Relaxed surfaces of Ta7Nb2Te (P21/c)

Miller indices refer to the conventional cell with roughly a = 26.4 Å, b = 4.6 Å, c = 6.7 Å, beta = 90.4°. A slab's termination, or an adsorbate's site, needn't be the most stable one. Unless it was free, the lattice is the bulk crystal's, which may come from another functional.

A (100) slab (8 Nb, 28 Ta and 4 Te atoms), relaxed in RPBE:
40
Lattice="4.6054 0 0 0 6.7339 0 0 0 38.0892" pbc="T T F"
Te 1.575 2.201 7.357
Te 0.728 5.568 7.357
Nb 3.521 2.201 9.537
Nb 3.387 5.568 9.537
Nb 1.151 0.517 9.568
Nb 1.151 3.884 9.568
Ta 3.454 0.517 11.914
Ta 1.151 2.201 11.918
Ta 3.454 3.884 11.914
Ta 1.151 5.568 11.918
Ta 1.152 0.517 14.285
Ta 3.454 2.201 14.269
Ta 1.151 3.884 14.285
Ta 3.454 5.568 14.269
Ta 3.454 0.517 16.665
Ta 1.151 2.2 16.664
Ta 3.454 3.884 16.665
Ta 1.152 5.567 16.664
Ta 1.152 0.516 19.037
Ta 1.15 3.883 19.037
Ta 3.455 2.199 19.052
Ta 3.453 5.566 19.052
Ta 3.453 0.516 21.425
Ta 1.152 2.199 21.424
Ta 3.455 3.883 21.425
Ta 1.151 5.566 21.424
Ta 1.152 0.515 23.821
Ta 3.455 2.198 23.804
Ta 1.151 3.882 23.821
Ta 3.453 5.565 23.804
Ta 3.454 0.515 26.171
Ta 1.152 2.198 26.176
Ta 3.454 3.882 26.171
Ta 1.151 5.565 26.176
Nb 3.454 2.198 28.522
Nb 3.454 5.565 28.522
Nb 1.218 0.514 28.552
Nb 1.085 3.881 28.552
Te 3.878 0.515 30.733
Te 3.03 3.882 30.733

A (100) slab with H added as an adsorbate (1 H, 16 Nb, 56 Ta and 8 Te atoms), relaxed in RPBE with the first 44 atoms held:
81
Lattice="4.6054 6.7339 0 -4.6054 6.7339 0 0 0 38.0892" pbc="T T F"
Te 0.728 5.568 6.107
Te -3.03 8.935 6.107
Te 1.575 8.935 6.107
Te 0.728 12.302 6.107
Nb -1.085 2.201 8.287
Nb 1.151 3.884 8.318
Nb -1.218 5.568 8.287
Nb 3.387 5.568 8.287
Nb -3.454 7.251 8.318
Nb 1.151 7.251 8.318
Nb -1.085 8.935 8.287
Nb 1.151 10.618 8.318
Ta 1.151 2.201 10.668
Ta -1.152 3.884 10.664
Ta -3.454 5.568 10.668
Ta 1.151 5.568 10.668
Ta -1.151 7.251 10.664
Ta 3.454 7.251 10.664
Ta 1.151 8.935 10.668
Ta -1.152 10.618 10.664
Ta -1.151 2.201 13.019
Ta 1.151 3.884 13.035
Ta -1.152 5.568 13.019
Ta 3.454 5.568 13.019
Ta -3.453 7.251 13.035
Ta 1.152 7.251 13.035
Ta -1.151 8.935 13.019
Ta 1.151 10.618 13.035
Ta 1.151 2.2 15.414
Ta -1.152 3.884 15.415
Ta -3.453 5.567 15.414
Ta 1.152 5.567 15.414
Ta -1.151 7.251 15.415
Ta 3.454 7.251 15.415
Ta 1.151 8.934 15.414
Ta -1.152 10.618 15.415
Ta -1.15 2.199 17.802
Ta 1.15 3.883 17.787
Ta -1.152 5.566 17.802
Ta 3.453 5.566 17.802
Ta -3.453 7.25 17.787
Ta 1.152 7.25 17.787
Ta -1.15 8.933 17.802
Ta 1.15 10.617 17.787
Ta 1.151 2.201 20.178
Ta -1.151 3.885 20.178
Ta -3.456 5.566 20.18
Ta 1.153 5.566 20.181
Ta -1.151 7.248 20.178
Ta 3.455 7.252 20.178
Ta 1.151 8.932 20.178
Ta -1.151 10.615 20.178
Ta 3.453 5.566 22.548
Ta -1.15 2.207 22.56
Ta 1.155 3.882 22.577
Ta -1.149 5.566 22.555
Ta -3.456 7.245 22.572
Ta 1.155 7.251 22.577
Ta -1.15 8.925 22.561
Ta 1.15 10.621 22.572
Ta 1.159 2.21 24.929
Ta -1.148 3.891 24.923
Ta -3.451 5.566 24.942
Ta 1.16 5.566 24.924
Ta -1.148 7.241 24.924
Ta 3.461 7.255 24.918
Ta 1.159 8.923 24.929
Ta -1.144 10.611 24.919
Nb 3.471 5.565 27.246
Nb -1.143 2.216 27.252
Nb 1.192 3.914 27.343
Nb -1.162 5.567 27.283
Nb 1.196 7.218 27.343
Nb -3.455 7.285 27.323
Nb -1.142 8.915 27.253
Nb 1.15 10.583 27.324
H -2.975 5.566 28.168
Te -0.819 3.856 29.501
Te -0.805 7.276 29.502
Te 3.356 7.255 29.475
Te -1.265 10.61 29.477

A (100) slab (16 Nb, 56 Ta and 8 Te atoms), relaxed in RPBE with the first 44 atoms held:
80
Lattice="4.6054 6.7339 0 -4.6054 6.7339 0 0 0 38.0892" pbc="T T F"
Te 0.728 5.568 6.107
Te -3.03 8.935 6.107
Te 1.575 8.935 6.107
Te 0.728 12.302 6.107
Nb -1.085 2.201 8.287
Nb 1.151 3.884 8.318
Nb -1.218 5.568 8.287
Nb 3.387 5.568 8.287
Nb -3.454 7.251 8.318
Nb 1.151 7.251 8.318
Nb -1.085 8.935 8.287
Nb 1.151 10.618 8.318
Ta 1.151 2.201 10.668
Ta -1.152 3.884 10.664
Ta -3.454 5.568 10.668
Ta 1.151 5.568 10.668
Ta -1.151 7.251 10.664
Ta 3.454 7.251 10.664
Ta 1.151 8.935 10.668
Ta -1.152 10.618 10.664
Ta -1.151 2.201 13.019
Ta 1.151 3.884 13.035
Ta -1.152 5.568 13.019
Ta 3.454 5.568 13.019
Ta -3.453 7.251 13.035
Ta 1.152 7.251 13.035
Ta -1.151 8.935 13.019
Ta 1.151 10.618 13.035
Ta 1.151 2.2 15.414
Ta -1.152 3.884 15.415
Ta -3.453 5.567 15.414
Ta 1.152 5.567 15.414
Ta -1.151 7.251 15.415
Ta 3.454 7.251 15.415
Ta 1.151 8.934 15.414
Ta -1.152 10.618 15.415
Ta -1.15 2.199 17.802
Ta 1.15 3.883 17.787
Ta -1.152 5.566 17.802
Ta 3.453 5.566 17.802
Ta -3.453 7.25 17.787
Ta 1.152 7.25 17.787
Ta -1.15 8.933 17.802
Ta 1.15 10.617 17.787
Ta 1.152 2.199 20.179
Ta -1.149 3.883 20.176
Ta -3.453 5.567 20.178
Ta 1.152 5.566 20.179
Ta -1.151 7.25 20.176
Ta 3.454 7.25 20.176
Ta 1.152 8.933 20.179
Ta -1.15 10.617 20.176
Ta -1.149 2.2 22.554
Ta 1.153 3.883 22.576
Ta -1.152 5.567 22.554
Ta 3.454 5.567 22.554
Ta -3.454 7.25 22.577
Ta 1.151 7.25 22.577
Ta -1.149 8.934 22.554
Ta 1.154 10.617 22.576
Ta 1.152 2.2 24.929
Ta -1.15 3.884 24.921
Ta -3.453 5.567 24.928
Ta 1.152 5.567 24.929
Ta 3.455 7.25 24.922
Ta -1.15 7.251 24.921
Ta 1.152 8.934 24.929
Ta -1.15 10.617 24.921
Nb -1.15 2.2 27.272
Nb 1.081 3.884 27.303
Nb -1.152 5.567 27.27
Nb 3.454 5.566 27.271
Nb -3.382 7.252 27.304
Nb 1.224 7.251 27.305
Nb -1.149 8.935 27.27
Nb 1.082 10.619 27.301
Te -1.553 3.882 29.482
Te -0.746 7.249 29.48
Te 3.858 7.249 29.481
Te -1.559 10.616 29.481

A (100) slab with Cl added as an adsorbate (1 Cl, 16 Nb, 56 Ta and 8 Te atoms), relaxed in RPBE with the first 44 atoms held:
81
Lattice="4.6054 6.7339 0 -4.6054 6.7339 0 0 0 38.0892" pbc="T T F"
Te 0.728 5.568 6.107
Te -3.03 8.935 6.107
Te 1.575 8.935 6.107
Te 0.728 12.302 6.107
Nb -1.085 2.201 8.287
Nb 1.151 3.884 8.318
Nb -1.218 5.568 8.287
Nb 3.387 5.568 8.287
Nb -3.454 7.251 8.318
Nb 1.151 7.251 8.318
Nb -1.085 8.935 8.287
Nb 1.151 10.618 8.318
Ta 1.151 2.201 10.668
Ta -1.152 3.884 10.664
Ta -3.454 5.568 10.668
Ta 1.151 5.568 10.668
Ta -1.151 7.251 10.664
Ta 3.454 7.251 10.664
Ta 1.151 8.935 10.668
Ta -1.152 10.618 10.664
Ta -1.151 2.201 13.019
Ta 1.151 3.884 13.035
Ta -1.152 5.568 13.019
Ta 3.454 5.568 13.019
Ta -3.453 7.251 13.035
Ta 1.152 7.251 13.035
Ta -1.151 8.935 13.019
Ta 1.151 10.618 13.035
Ta 1.151 2.2 15.414
Ta -1.152 3.884 15.415
Ta -3.453 5.567 15.414
Ta 1.152 5.567 15.414
Ta -1.151 7.251 15.415
Ta 3.454 7.251 15.415
Ta 1.151 8.934 15.414
Ta -1.152 10.618 15.415
Ta -1.15 2.199 17.802
Ta 1.15 3.883 17.787
Ta -1.152 5.566 17.802
Ta 3.453 5.566 17.802
Ta -3.453 7.25 17.787
Ta 1.152 7.25 17.787
Ta -1.15 8.933 17.802
Ta 1.15 10.617 17.787
Ta 1.151 2.207 20.178
Ta -1.156 3.884 20.177
Ta -3.455 5.567 20.186
Ta 1.15 5.567 20.176
Ta -1.156 7.249 20.177
Ta 3.458 7.25 20.176
Ta 1.151 8.927 20.178
Ta -1.148 10.618 20.177
Ta -1.151 2.2 22.565
Ta 1.151 3.881 22.57
Ta -1.149 5.567 22.555
Ta 3.449 5.567 22.555
Ta -3.455 7.246 22.575
Ta 1.151 7.253 22.569
Ta -1.151 8.934 22.565
Ta 1.151 10.622 22.574
Ta 1.15 2.223 24.896
Ta -1.162 3.895 24.938
Ta 1.15 5.567 24.891
Ta -1.161 7.24 24.938
Ta 3.462 7.239 24.938
Ta 1.15 8.911 24.895
Ta -1.144 10.629 24.938
Ta -3.455 5.567 24.991
Nb -1.151 2.2 27.282
Nb 1.149 3.934 27.287
Nb 3.454 5.568 27.35
Nb 1.149 7.201 27.287
Nb -3.455 7.371 27.258
Nb -1.152 8.935 27.282
Nb 1.15 10.496 27.257
Nb -1.156 5.567 27.351
Cl -3.457 5.566 29.038
Te -0.587 3.785 29.525
Te -0.589 7.349 29.524
Te 2.885 7.349 29.524
Te -1.72 10.52 29.524
